Relaxed structures: Pnma NiSi(111) on Fm-3m PbSe(100)

3 cells of NiSi(111) on 6 of PbSe(100), with [1-10] along [001]; the film is strained by +1.8% and −2.3% in the plane and +0.5% along its normal. The learned potential PET-MAD placed the film on the substrate, for up to three pairs of terminations. DFT then relaxed up to 6 Å on each side of the interface, with the rest of the substrate held and the rest of the film rigid, and the same atoms of each slab alone.

The interface (60 Ni, 48 Pb, 48 Se and 60 Si atoms), relaxed in r2SCAN+rVV10:
216
Lattice="4.3452 4.3452 0 -13.0356 13.0356 0 0 0 48" pbc="T T F"
Pb 2.167 2.171 6.626
Se -0.003 4.338 6.605
Pb -2.178 6.516 6.626
Pb 2.168 6.516 6.626
Se -4.348 8.683 6.605
Se -0.002 8.683 6.605
Pb -6.523 10.861 6.626
Pb -2.178 10.861 6.626
Se -8.693 13.028 6.605
Se -4.348 13.028 6.605
Pb -6.523 15.206 6.626
Se -8.693 17.373 6.605
Se 2.168 2.169 9.51
Pb -0.003 4.345 9.503
Pb 4.342 4.345 9.503
Se -2.177 6.514 9.51
Se 2.168 6.514 9.51
Pb -4.349 8.69 9.503
Pb -0.003 8.69 9.503
Se -6.522 10.859 9.51
Se -2.177 10.859 9.51
Pb -8.694 13.035 9.503
Pb -4.349 13.035 9.503
Se -6.522 15.204 9.51
Se 0 0 12.712
Pb -2.173 2.173 12.712
Pb 2.173 2.173 12.712
Se -4.345 4.345 12.712
Se 0 4.345 12.712
Pb -6.518 6.518 12.712
Pb -2.173 6.518 12.712
Se -8.69 8.69 12.712
Se -4.345 8.69 12.712
Pb -10.863 10.863 12.712
Pb -6.518 10.863 12.712
Se -8.69 13.036 12.712
Pb 0 0 15.784
Se -2.173 2.173 15.784
Se 2.173 2.173 15.784
Pb -4.345 4.345 15.784
Pb 0 4.345 15.784
Se -6.518 6.518 15.784
Se -2.173 6.518 15.784
Pb -8.69 8.69 15.784
Pb -4.345 8.69 15.784
Se -10.863 10.863 15.784
Se -6.518 10.863 15.784
Pb -8.69 13.036 15.784
Se 0 0 18.857
Pb -2.173 2.173 18.857
Pb 2.173 2.173 18.857
Se -4.345 4.345 18.857
Se 0 4.345 18.857
Pb -6.518 6.518 18.857
Pb -2.173 6.518 18.857
Se -8.69 8.69 18.857
Se -4.345 8.69 18.857
Pb -10.863 10.863 18.857
Pb -6.518 10.863 18.857
Se -8.69 13.036 18.857
Pb 0 0 21.929
Se -2.173 2.173 21.929
Se 2.173 2.173 21.929
Pb -4.345 4.345 21.929
Pb 0 4.345 21.929
Se -6.518 6.518 21.929
Se -2.173 6.518 21.929
Pb -8.69 8.69 21.929
Pb -4.345 8.69 21.929
Se -10.863 10.863 21.929
Se -6.518 10.863 21.929
Pb -8.69 13.036 21.929
Se -4.397 8.677 24.848
Pb -2.135 2.263 24.909
Se 4.337 4.346 24.878
Se -4.346 4.351 24.911
Se 0.036 4.396 24.942
Pb -2.279 6.47 24.929
Pb -6.489 10.957 24.947
Se -4.344 13.026 24.904
Pb -10.844 15.19 24.94
Pb -6.503 15.162 24.918
Pb -2.31 10.741 24.969
Se -8.713 13.044 24.987
Pb 0.403 4.771 27.941
Pb -4.844 7.94 27.885
Se -6.258 14.823 27.946
Se -2.601 10.078 28.006
Pb -12.856 12.917 28.033
Se -1.623 2.374 28.054
Se -2.844 5.778 28.349
Pb -0.615 8.058 28.335
Pb -8.096 9.069 28.334
Se 2.115 2.509 28.381
Se -5.78 11.315 28.395
Pb -8.851 13.268 28.432
Ni -4.324 9.883 29.739
Ni -1.552 4.05 29.766
Ni -7.26 15.531 29.9
Ni -6.329 13.029 30.001
Ni -0.719 1.534 30.107
Ni -3.505 7.187 30.179
Si 2.053 4.45 30.791
Si -5.227 5.84 30.771
Si -8.071 11.643 30.778
Ni 1.821 2.141 30.902
Ni -1.02 7.904 31.034
Ni -8.214 9.343 31.04
Si -12.295 13.04 31.041
Si -3.158 3.312 31.134
Si -2.063 5.788 31.146
Si -5.991 9.108 31.064
Si -4.984 11.618 31.127
Si -8.985 14.912 31.13
Ni 0.142 5.545 31.332
Ni -10.019 12.783 31.312
Si -3.033 9.017 31.44
Ni -2.759 11.35 31.355
Si -0.171 3.258 31.451
Si -10.213 10.431 31.493
Ni -7.679 13.377 32.247
Ni 2.414 6.134 32.342
Ni -4.807 7.573 32.289
Ni 3.386 3.653 32.522
Ni -3.811 5.148 32.518
Ni -6.696 10.896 32.508
Si 1.608 2.214 33.185
Si -1.272 8.041 33.26
Si -8.519 9.478 33.269
Ni -11.655 12.958 33.433
Ni -1.493 5.728 33.468
Ni -4.397 11.524 33.465
Si 0.707 5.412 33.617
Si -6.524 6.87 33.603
Si -9.425 12.66 33.563
Si -2.615 3.588 33.676
Si -5.492 9.352 33.656
Si -8.397 15.149 33.656
Ni -0.387 3.293 33.78
Ni -3.276 9.112 33.783
Ni -10.525 10.536 33.81
Si -0.583 0.981 34.037
Si -3.475 6.808 34.042
Si -6.391 12.578 34.026
Ni 1.961 3.872 34.746
Ni -5.267 5.348 34.763
Ni -8.166 11.141 34.758
Ni 0.029 7.198 35.034
Ni -7.203 8.646 35.026
Ni -10.106 14.431 35.008
Si -1.747 5.77 35.742
Si -4.644 11.564 35.742
Si -11.886 13.012 35.742
Ni -1.967 3.469 35.956
Ni -4.864 9.262 35.956
Ni -7.761 15.056 35.956
Si 0.248 3.192 36.109
Si -2.649 8.986 36.109
Si -9.891 10.434 36.109
Si 1.287 5.655 36.164
Si -5.955 7.103 36.164
Si -8.852 12.897 36.164
Ni -0.845 1.029 36.318
Ni -3.742 6.823 36.318
Ni -6.639 12.617 36.318
Si -3.961 4.522 36.53
Si -6.858 10.315 36.53
Si -9.754 16.109 36.53
Ni 1.498 1.652 37.25
Ni -1.398 7.446 37.25
Ni -8.64 8.894 37.25
Ni -0.431 4.955 37.504
Ni -3.328 10.748 37.504
Ni -10.57 12.197 37.504
Si -2.19 3.5 38.248
Si -5.087 9.294 38.248
Si -7.984 15.087 38.248
Ni 1.939 5.558 38.405
Ni -5.303 7.006 38.405
Ni -8.2 12.8 38.405
Si -0.187 0.911 38.615
Si -3.084 6.704 38.615
Si -5.981 12.498 38.615
Si 0.803 3.432 38.694
Si -2.094 9.226 38.694
Si -9.336 10.674 38.694
Ni 3.036 3.121 38.797
Ni -4.206 4.569 38.797
Ni -7.102 10.363 38.797
Si -0.058 6.605 39.018
Si -7.299 8.053 39.018
Si -10.196 13.847 39.018
Ni -1.863 5.14 39.759
Ni -4.76 10.933 39.759
Ni -12.002 12.382 39.759
Ni -0.904 2.647 40.056
Ni -3.801 8.441 40.056
Ni -6.698 14.235 40.056
Si 1.78 5.528 40.761
Si -5.462 6.976 40.761
Si -8.358 12.77 40.761
Ni 1.402 3.216 40.925
Ni -1.495 9.01 40.925
Ni -8.737 10.458 40.925
Si 0.335 1.079 41.203
Si -3.626 4.552 41.156
Ni -0.25 6.738 41.227
Si -2.562 6.873 41.203
Ni -7.492 8.187 41.227
Si -6.522 10.346 41.156
Si -5.459 12.667 41.203
Ni -10.389 13.98 41.227
Si -9.419 16.139 41.156
Si -0.383 4.483 41.428
Si -3.28 10.277 41.428
Si -10.522 11.725 41.428

The strained slab of Pnma NiSi(111) alone (60 Ni and 60 Si atoms), relaxed in r2SCAN+rVV10:
120
Lattice="4.3452 4.3452 0 -13.0356 13.0356 0 0 0 25.6" pbc="T T F"
Ni -1.329 3.892 7.083
Ni -4.226 9.685 7.083
Ni -7.123 15.479 7.083
Ni -0.613 1.431 7.423
Ni -3.509 7.224 7.422
Ni -6.406 13.018 7.423
Si 2.021 4.37 7.775
Si -5.221 5.819 7.775
Si -8.118 11.613 7.775
Si -3.136 3.247 8.121
Si -2.041 5.735 8.098
Si -6.033 9.041 8.121
Si -4.938 11.528 8.099
Si -12.181 12.977 8.098
Si -8.93 14.835 8.121
Ni 1.879 2.051 8.182
Ni -1.017 7.845 8.182
Ni -8.259 9.293 8.182
Ni 0.169 5.536 8.466
Ni -2.727 11.329 8.465
Ni -9.97 12.777 8.465
Si -0.026 3.208 8.682
Si -2.922 9.001 8.682
Si -10.164 10.45 8.682
Ni 2.436 6.112 9.431
Ni -4.806 7.561 9.43
Ni -7.703 13.354 9.43
Ni 3.458 3.662 9.555
Ni -3.784 5.111 9.554
Ni -6.68 10.904 9.554
Si 1.671 2.235 10.384
Si -1.226 8.028 10.384
Si -8.468 9.477 10.384
Ni -1.489 5.728 10.544
Ni -4.386 11.522 10.544
Ni -11.628 12.97 10.544
Si -2.587 3.574 10.742
Si 0.726 5.412 10.711
Si -6.515 6.86 10.711
Si -5.484 9.368 10.742
Si -9.412 12.654 10.711
Si -8.381 15.161 10.742
Ni -0.365 3.287 10.94
Ni -3.261 9.08 10.94
Ni -10.503 10.529 10.94
Si -0.569 0.965 11.134
Si -3.465 6.759 11.134
Si -6.362 12.552 11.134
Ni 1.996 3.893 11.88
Ni -5.246 5.342 11.88
Ni -8.143 11.136 11.88
Ni 0.066 7.197 12.14
Ni -7.176 8.646 12.14
Ni -10.073 14.439 12.14
Si -1.721 5.774 12.854
Si -4.618 11.568 12.854
Si -11.86 13.016 12.854
Ni -1.941 3.473 13.068
Ni -4.838 9.266 13.068
Ni -7.734 15.06 13.068
Si 0.274 3.196 13.221
Si -2.623 8.99 13.221
Si -9.865 10.438 13.221
Si 1.313 5.659 13.276
Si -5.929 7.107 13.276
Si -8.825 12.901 13.276
Ni -0.819 1.033 13.43
Ni -3.716 6.827 13.43
Ni -6.612 12.62 13.43
Si -3.934 4.526 13.642
Si -6.831 10.319 13.642
Si -9.728 16.113 13.642
Ni 1.525 1.656 14.362
Ni -1.372 7.45 14.362
Ni -8.614 8.898 14.362
Ni -0.405 4.959 14.616
Ni -3.302 10.752 14.616
Ni -10.544 12.201 14.616
Si -2.164 3.504 15.36
Si -5.061 9.298 15.36
Si -7.957 15.091 15.36
Ni 1.966 5.562 15.517
Ni -5.276 7.01 15.517
Ni -8.173 12.804 15.517
Si -0.161 0.915 15.727
Si -3.058 6.708 15.727
Si -5.954 12.502 15.727
Si 0.829 3.436 15.806
Si -2.067 9.23 15.806
Si -9.309 10.678 15.806
Ni 3.063 3.125 15.909
Ni -4.179 4.573 15.909
Ni -7.076 10.367 15.909
Si -0.031 6.609 16.13
Si -7.273 8.057 16.13
Si -10.17 13.851 16.13
Ni -1.836 5.143 16.87
Ni -4.733 10.937 16.87
Ni -11.975 12.386 16.87
Ni -0.878 2.651 17.168
Ni -3.775 8.445 17.168
Ni -6.671 14.239 17.168
Si 1.807 5.532 17.873
Si -5.435 6.98 17.873
Si -8.332 12.774 17.873
Ni 1.429 3.22 18.037
Ni -1.468 9.014 18.037
Ni -8.71 10.462 18.037
Si 0.361 1.083 18.315
Si -3.599 4.556 18.268
Ni -0.223 6.742 18.339
Si -2.535 6.877 18.315
Ni -7.465 8.19 18.339
Si -6.496 10.35 18.268
Si -5.432 12.671 18.315
Ni -10.362 13.984 18.339
Si -9.393 16.143 18.268
Si -0.356 4.487 18.54
Si -3.253 10.281 18.54
Si -10.495 11.729 18.54

The interface (60 Ni, 48 Pb, 48 Se and 60 Si atoms), relaxed in r2SCAN+rVV10:
216
Lattice="4.3452 4.3452 0 -13.0356 13.0356 0 0 0 50.4" pbc="T T F"
Pb 2.167 2.171 7.675
Se -0.003 4.338 7.654
Pb -2.178 6.516 7.675
Pb 2.168 6.516 7.675
Se -4.348 8.683 7.654
Se -0.002 8.683 7.654
Pb -6.523 10.861 7.675
Pb -2.178 10.861 7.675
Se -8.693 13.028 7.654
Se -4.348 13.028 7.654
Pb -6.523 15.206 7.675
Se -8.693 17.373 7.654
Se 2.168 2.169 10.56
Pb -0.003 4.345 10.552
Pb 4.342 4.345 10.552
Se -2.177 6.514 10.56
Se 2.168 6.514 10.56
Pb -4.349 8.69 10.552
Pb -0.003 8.69 10.552
Se -6.522 10.859 10.56
Se -2.177 10.859 10.56
Pb -8.694 13.035 10.552
Pb -4.349 13.035 10.552
Se -6.522 15.204 10.56
Se 0 0 13.761
Pb -2.173 2.173 13.761
Pb 2.173 2.173 13.761
Se -4.345 4.345 13.761
Se 0 4.345 13.761
Pb -6.518 6.518 13.761
Pb -2.173 6.518 13.761
Se -8.69 8.69 13.761
Se -4.345 8.69 13.761
Pb -10.863 10.863 13.761
Pb -6.518 10.863 13.761
Se -8.69 13.036 13.761
Pb 0 0 16.834
Se -2.173 2.173 16.834
Se 2.173 2.173 16.834
Pb -4.345 4.345 16.834
Pb 0 4.345 16.834
Se -6.518 6.518 16.834
Se -2.173 6.518 16.834
Pb -8.69 8.69 16.834
Pb -4.345 8.69 16.834
Se -10.863 10.863 16.834
Se -6.518 10.863 16.834
Pb -8.69 13.036 16.834
Se 0 0 19.906
Pb -2.173 2.173 19.906
Pb 2.173 2.173 19.906
Se -4.345 4.345 19.906
Se 0 4.345 19.906
Pb -6.518 6.518 19.906
Pb -2.173 6.518 19.906
Se -8.69 8.69 19.906
Se -4.345 8.69 19.906
Pb -10.863 10.863 19.906
Pb -6.518 10.863 19.906
Se -8.69 13.036 19.906
Pb 0 0 22.979
Se -2.173 2.173 22.979
Se 2.173 2.173 22.979
Pb -4.345 4.345 22.979
Pb 0 4.345 22.979
Se -6.518 6.518 22.979
Se -2.173 6.518 22.979
Pb -8.69 8.69 22.979
Pb -4.345 8.69 22.979
Se -10.863 10.863 22.979
Se -6.518 10.863 22.979
Pb -8.69 13.036 22.979
Se -0.023 8.674 25.941
Se 0.007 0.079 25.963
Pb 2.117 2.131 25.968
Pb -2.142 2.216 25.972
Pb -2.211 6.528 25.966
Se -8.671 8.709 25.968
Pb -6.514 10.962 25.997
Se -8.721 13.034 26.037
Se 0.014 4.355 26.058
Se -4.391 8.675 26.098
Pb -2.202 10.859 26.059
Pb -6.483 15.123 26.064
Se -2.124 10.73 28.963
Se -6.489 14.942 28.996
Pb -8.827 16.638 28.953
Pb -4.294 4.444 29.052
Se -2.128 6.497 29.061
Pb -8.355 8.756 29.247
Pb -4.347 8.76 29.24
Se -6.35 11.166 29.165
Pb 0.298 4.732 29.392
Pb -9.047 12.817 29.368
Se 1.718 1.774 29.454
Se -1.682 2.584 29.643
Ni -0.07 1.087 30.984
Ni -2.977 6.638 31.214
Ni -5.957 12.352 31.201
Si 2.602 4.027 31.714
Si -4.813 5.387 31.76
Si -7.758 11.11 31.806
Si -2.622 2.847 31.88
Ni -10.72 14.734 31.882
Ni -0.545 7.399 32.017
Si -5.669 8.69 32.039
Ni -7.914 8.803 32.029
Si -4.519 10.928 32.11
Si -11.841 12.501 32.066
Si -8.473 14.515 32.123
Si -1.519 5.255 32.168
Ni 0.652 5.08 32.262
Ni -9.602 12.321 32.304
Si -2.576 8.53 32.44
Si -9.93 9.978 32.414
Ni -2.327 10.858 32.375
Si 0.32 2.828 32.499
Ni 2.935 5.745 33.209
Ni -4.36 7.178 33.211
Ni -7.285 12.945 33.247
Ni -3.324 4.689 33.41
Ni -6.314 10.471 33.504
Ni -9.217 16.246 33.545
Si -0.812 7.604 34.215
Si -10.972 14.809 34.178
Si -8.104 9.039 34.252
Ni -11.203 12.521 34.432
Ni -0.993 5.29 34.456
Ni -3.937 11.089 34.455
Si -2.128 3.167 34.632
Si 1.231 4.988 34.56
Si -6.048 6.439 34.586
Si -5.051 8.931 34.618
Si -8.983 12.225 34.578
Si -7.96 14.705 34.657
Ni 0.089 2.854 34.807
Ni -2.822 8.657 34.785
Ni -10.085 10.111 34.788
Si -0.145 0.552 35.008
Si -3.034 6.343 34.983
Si -5.945 12.146 35.008
Ni 2.42 3.437 35.749
Ni -4.812 4.895 35.743
Ni -7.72 10.698 35.747
Ni 0.512 6.762 35.988
Ni -6.745 8.209 36.002
Ni -9.661 13.995 36.004
Si -1.294 5.335 36.725
Si -4.191 11.128 36.725
Si -11.433 12.577 36.725
Ni -1.514 3.033 36.939
Ni -4.411 8.827 36.939
Ni -7.308 14.62 36.939
Si 0.701 2.756 37.092
Si 1.74 5.219 37.147
Si -5.502 6.668 37.147
Si -2.196 8.55 37.092
Si -9.438 9.998 37.092
Si -8.399 12.461 37.147
Ni -0.392 0.594 37.301
Ni -3.289 6.387 37.301
Ni -6.186 12.181 37.301
Si -3.508 4.086 37.513
Si -6.405 9.88 37.513
Si -9.301 15.673 37.513
Ni -0.932 7.008 38.211
Ni -8.174 8.456 38.211
Ni -11.071 14.25 38.211
Ni 0.025 4.523 38.486
Ni -2.872 10.316 38.486
Ni -10.114 11.764 38.486
Si -1.753 3.092 39.223
Si -4.65 8.885 39.223
Si -7.547 14.679 39.223
Ni 2.38 5.128 39.417
Ni -4.862 6.577 39.417
Ni -7.759 12.37 39.417
Si 0.26 0.496 39.586
Si 1.293 2.994 39.619
Si -2.637 6.29 39.586
Si -1.604 8.787 39.619
Si -8.846 10.236 39.619
Si -5.534 12.083 39.586
Ni -3.737 4.143 39.812
Ni -6.634 9.937 39.812
Ni -9.53 15.73 39.812
Si 0.378 6.179 39.987
Si -6.864 7.627 39.987
Si -9.761 13.421 39.987
Ni -1.403 4.764 40.737
Ni -4.3 10.558 40.737
Ni -11.542 12.006 40.737
Ni -0.393 2.292 40.929
Ni -3.29 8.085 40.929
Ni -6.187 13.879 40.929
Si 2.197 5.235 41.778
Si -5.044 6.684 41.778
Si -7.941 12.477 41.778
Ni 1.844 2.944 41.879
Ni -1.053 8.738 41.879
Ni -8.295 10.186 41.879
Si -2.057 6.587 42.145
Si -4.954 12.38 42.145
Si -12.196 13.829 42.145
Ni 0.211 6.472 42.18
Ni -7.031 7.92 42.18
Ni -9.928 13.714 42.18
Si -3.233 4.439 42.268
Si -6.13 10.232 42.268
Si -9.027 16.026 42.268
Si 0.033 4.161 42.493
Si -2.864 9.955 42.493
Si -10.106 11.403 42.493
Ni -1.789 2.896 42.778
Ni -4.686 8.689 42.778
Ni -7.582 14.483 42.778

The strained slab of Pnma NiSi(111) alone (60 Ni and 60 Si atoms), relaxed in r2SCAN+rVV10:
120
Lattice="4.3452 4.3452 0 -13.0356 13.0356 0 0 0 25.6" pbc="T T F"
Ni -0.098 0.736 7.083
Ni -2.995 6.53 7.083
Ni -5.891 12.323 7.083
Si 2.434 3.804 7.37
Si -4.808 5.252 7.37
Si -7.705 11.046 7.37
Si -2.703 2.84 7.744
Si -1.522 5.032 7.673
Si -5.6 8.633 7.744
Si -4.418 10.825 7.673
Si -11.66 12.274 7.673
Si -8.497 14.427 7.744
Ni -0.622 7.29 7.756
Ni -7.864 8.739 7.756
Ni -10.761 14.532 7.756
Ni 0.646 5.035 8.031
Ni -2.251 10.828 8.031
Ni -9.493 12.277 8.031
Si 0.298 2.738 8.101
Si -2.599 8.532 8.102
Si -9.84 9.98 8.101
Ni 2.88 5.691 8.964
Ni -4.362 7.139 8.965
Ni -7.259 12.933 8.965
Ni -3.362 4.664 9.156
Ni -6.259 10.458 9.156
Ni -9.156 16.251 9.156
Si -0.809 7.595 9.933
Si -8.05 9.044 9.933
Si -10.947 14.837 9.933
Ni -1.034 5.291 10.108
Ni -3.931 11.085 10.108
Ni -11.173 12.533 10.108
Si -2.139 3.135 10.321
Si 1.183 4.983 10.276
Si -6.059 6.432 10.276
Si -5.036 8.929 10.321
Si -8.955 12.225 10.276
Si -7.933 14.723 10.321
Ni 0.085 2.858 10.472
Ni -2.812 8.652 10.472
Ni -10.053 10.1 10.472
Si -0.124 0.544 10.69
Si -3.02 6.338 10.691
Si -5.917 12.131 10.691
Ni 2.435 3.455 11.44
Ni -4.807 4.903 11.44
Ni -7.704 10.697 11.44
Ni 0.504 6.765 11.699
Ni -6.738 8.213 11.699
Ni -9.635 14.007 11.699
Si -1.286 5.342 12.414
Si -4.183 11.135 12.414
Si -11.425 12.584 12.414
Ni -1.506 3.04 12.627
Ni -4.403 8.834 12.627
Ni -7.3 14.627 12.627
Si 0.709 2.764 12.781
Si 1.748 5.226 12.835
Si -5.494 6.675 12.835
Si -2.188 8.557 12.781
Si -9.43 10.005 12.781
Si -8.39 12.468 12.835
Ni -0.384 0.601 12.989
Ni -3.281 6.394 12.989
Ni -6.177 12.188 12.989
Si -3.499 4.093 13.201
Si -6.396 9.887 13.201
Si -9.293 15.68 13.201
Ni -0.923 7.015 13.9
Ni -8.165 8.463 13.9
Ni -11.062 14.257 13.9
Ni 0.034 4.53 14.175
Ni -2.863 10.323 14.175
Ni -10.105 11.772 14.175
Si -1.745 3.099 14.912
Si -4.641 8.892 14.912
Si -7.538 14.686 14.912
Ni 2.388 5.136 15.106
Ni -4.854 6.584 15.106
Ni -7.75 12.378 15.106
Si 0.268 0.503 15.275
Si 1.301 3.001 15.307
Si -2.629 6.297 15.275
Si -1.595 8.794 15.307
Si -8.837 10.243 15.307
Si -5.525 12.09 15.275
Ni -3.728 4.15 15.501
Ni -6.625 9.944 15.501
Ni -9.522 15.738 15.501
Si 0.386 6.186 15.676
Si -6.856 7.634 15.676
Si -9.753 13.428 15.676
Ni -1.395 4.771 16.426
Ni -4.291 10.565 16.426
Ni -11.533 12.013 16.426
Ni -0.385 2.299 16.618
Ni -3.281 8.092 16.618
Ni -6.178 13.886 16.618
Si 2.206 5.242 17.466
Si -5.036 6.691 17.466
Si -7.933 12.484 17.466
Ni 1.852 2.951 17.568
Ni -1.045 8.745 17.568
Ni -8.287 10.193 17.568
Si -2.049 6.594 17.834
Si -4.946 12.388 17.834
Si -12.188 13.836 17.834
Ni 0.219 6.479 17.869
Ni -7.022 7.928 17.869
Ni -9.919 13.721 17.869
Si -3.224 4.446 17.957
Si -6.121 10.239 17.957
Si -9.018 16.033 17.957
Si 0.041 4.168 18.181
Si -2.856 9.962 18.181
Si -10.098 11.41 18.181
Ni -1.78 2.903 18.467
Ni -4.677 8.697 18.467
Ni -7.574 14.49 18.467

The interface (60 Ni, 48 Pb, 48 Se and 60 Si atoms), relaxed in r2SCAN+rVV10:
216
Lattice="4.3452 4.3452 0 -13.0356 13.0356 0 0 0 50.4" pbc="T T F"
Pb 2.167 2.171 7.436
Se -0.003 4.338 7.416
Pb -2.178 6.516 7.436
Pb 2.168 6.516 7.436
Se -4.348 8.683 7.416
Se -0.002 8.683 7.416
Pb -6.523 10.861 7.436
Pb -2.178 10.861 7.436
Se -8.693 13.028 7.416
Se -4.348 13.028 7.416
Pb -6.523 15.206 7.436
Se -8.693 17.373 7.416
Se 2.168 2.169 10.321
Pb -0.003 4.345 10.313
Pb 4.342 4.345 10.313
Se -2.177 6.514 10.321
Se 2.168 6.514 10.321
Pb -4.349 8.69 10.313
Pb -0.003 8.69 10.313
Se -6.522 10.859 10.321
Se -2.177 10.859 10.321
Pb -8.694 13.035 10.313
Pb -4.349 13.035 10.313
Se -6.522 15.204 10.321
Se 0 0 13.522
Pb -2.173 2.173 13.522
Pb 2.173 2.173 13.522
Se -4.345 4.345 13.522
Se 0 4.345 13.522
Pb -6.518 6.518 13.522
Pb -2.173 6.518 13.522
Se -8.69 8.69 13.522
Se -4.345 8.69 13.522
Pb -10.863 10.863 13.522
Pb -6.518 10.863 13.522
Se -8.69 13.036 13.522
Pb 0 0 16.595
Se -2.173 2.173 16.595
Se 2.173 2.173 16.595
Pb -4.345 4.345 16.595
Pb 0 4.345 16.595
Se -6.518 6.518 16.595
Se -2.173 6.518 16.595
Pb -8.69 8.69 16.595
Pb -4.345 8.69 16.595
Se -10.863 10.863 16.595
Se -6.518 10.863 16.595
Pb -8.69 13.036 16.595
Se 0 0 19.668
Pb -2.173 2.173 19.668
Pb 2.173 2.173 19.668
Se -4.345 4.345 19.668
Se 0 4.345 19.668
Pb -6.518 6.518 19.668
Pb -2.173 6.518 19.668
Se -8.69 8.69 19.668
Se -4.345 8.69 19.668
Pb -10.863 10.863 19.668
Pb -6.518 10.863 19.668
Se -8.69 13.036 19.668
Pb 0 0 22.74
Se -2.173 2.173 22.74
Se 2.173 2.173 22.74
Pb -4.345 4.345 22.74
Pb 0 4.345 22.74
Se -6.518 6.518 22.74
Se -2.173 6.518 22.74
Pb -8.69 8.69 22.74
Pb -4.345 8.69 22.74
Se -10.863 10.863 22.74
Se -6.518 10.863 22.74
Pb -8.69 13.036 22.74
Pb -2.206 6.455 25.692
Pb -6.542 10.916 25.682
Pb -6.536 15.187 25.728
Se -8.694 17.347 25.691
Pb -2.173 2.196 25.783
Pb 2.174 2.212 25.837
Se -4.338 4.342 25.787
Se -0.011 4.377 25.817
Pb -6.508 6.522 25.826
Se -8.664 8.747 25.831
Se -4.362 8.697 25.794
Se -8.69 13.046 25.827
Se -2.104 2.193 28.669
Se -2.157 10.826 28.727
Pb 0 0.084 28.755
Pb -4.348 8.785 28.842
Se 2.15 2.278 28.962
Pb -0.114 8.294 28.985
Pb -0.04 4.28 29.088
Pb -8.298 8.749 29.095
Se -2.673 6.346 29.241
Se -6.275 11.324 29.165
Pb -8.87 13.075 29.2
Se -6.674 15.209 29.303
Si -3.579 5.931 31.434
Si 3.536 4.496 31.47
Si -6.669 11.579 31.474
Si -7.338 14.899 31.602
Si -1.553 3.399 31.73
Ni 0.534 7.978 31.719
Ni -9.622 15.229 31.657
Si -4.457 9.143 31.776
Ni -6.773 9.241 31.793
Si -3.338 11.45 31.779
Si -0.513 5.979 31.889
Ni -8.5 12.821 32.001
Si -10.686 13.328 32.036
Ni 1.689 5.624 32.104
Ni -5.477 7.018 32.076
Si 1.398 3.292 32.193
Si -1.477 9.067 32.159
Si -8.785 10.464 32.177
Ni -0.31 1.878 32.914
Ni -6.158 13.425 32.857
Ni -3.186 7.665 32.952
Ni -2.217 5.187 33.137
Ni -5.161 10.94 33.115
Ni -8.024 16.701 33.072
Si 0.29 8.053 33.942
Si -9.86 15.256 33.901
Si -6.972 9.508 33.971
Ni -7.157 7.218 34.134
Ni 0.084 5.734 34.199
Ni -10.05 12.926 34.206
Si -1.055 3.618 34.339
Si 2.316 5.445 34.291
Si -4.916 6.912 34.297
Si -3.939 9.418 34.335
Si -7.826 12.695 34.273
Si -6.846 15.158 34.326
Ni 1.179 3.292 34.525
Ni -1.699 9.141 34.512
Ni -8.96 10.555 34.521
Si 0.96 0.973 34.681
Si -1.915 6.822 34.717
Si -4.847 12.593 34.67
Ni 3.547 3.886 35.43
Ni -3.686 5.36 35.454
Ni -6.585 11.158 35.455
Ni -2.734 2.868 35.721
Ni -5.628 8.668 35.719
Ni -8.534 14.453 35.717
Si -0.184 5.796 36.44
Si -3.075 11.592 36.41
Si -10.325 13.034 36.448
Ni -0.396 3.491 36.65
Ni -3.293 9.284 36.65
Ni -10.535 10.733 36.65
Si 1.819 3.214 36.803
Si -1.078 9.008 36.803
Si -8.32 10.456 36.803
Si 2.858 5.677 36.858
Si -4.384 7.125 36.858
Si -7.281 12.919 36.858
Ni 0.726 1.051 37.012
Ni -2.171 6.845 37.012
Ni -5.068 12.639 37.012
Si -2.39 4.543 37.224
Si -5.286 10.337 37.224
Si -8.183 16.131 37.224
Ni 0.182 7.464 37.927
Ni -7.06 8.913 37.927
Ni -9.957 14.706 37.927
Ni 1.143 4.974 38.202
Ni -6.099 6.422 38.202
Ni -8.996 12.216 38.202
Si -0.635 3.555 38.934
Si -3.532 9.349 38.934
Si -10.774 10.797 38.934
Ni -0.845 1.243 39.131
Ni -3.742 7.036 39.131
Ni -6.639 12.83 39.131
Si 2.416 3.454 39.341
Si -4.826 4.903 39.341
Si -1.513 6.742 39.315
Si -7.723 10.696 39.341
Si -4.409 12.536 39.315
Si -11.651 13.985 39.315
Ni -2.613 4.601 39.515
Ni -5.51 10.395 39.515
Ni -8.406 16.188 39.515
Si 1.474 6.642 39.69
Si -5.768 8.091 39.69
Si -8.665 13.884 39.69
Ni -0.301 5.209 40.492
Ni -3.197 11.002 40.492
Ni -10.439 12.451 40.492
Ni 0.718 2.753 40.626
Ni -2.179 8.546 40.626
Ni -9.421 9.995 40.626
Si -1.135 1.313 41.411
Si -4.032 7.107 41.411
Si -6.929 12.9 41.411
Ni 2.978 3.335 41.586
Ni -4.264 4.784 41.586
Ni -7.161 10.577 41.586
Si -2.057 4.6 41.916
Ni 1.288 6.812 41.91
Si -0.944 7.052 41.895
Ni -5.954 8.26 41.91
Si -8.186 8.5 41.895
Si -4.954 10.394 41.916
Ni -8.85 14.054 41.91
Si -11.083 14.294 41.895
Si -7.851 16.188 41.916
Si 1.121 4.496 42.253
Si -1.775 10.29 42.253
Si -9.018 11.738 42.253
Ni -0.608 3.139 42.636
Ni -3.505 8.933 42.636
Ni -6.402 14.726 42.636
Ni 0.191 0.625 43.015
Ni -2.706 6.419 43.015
Ni -5.602 12.213 43.015
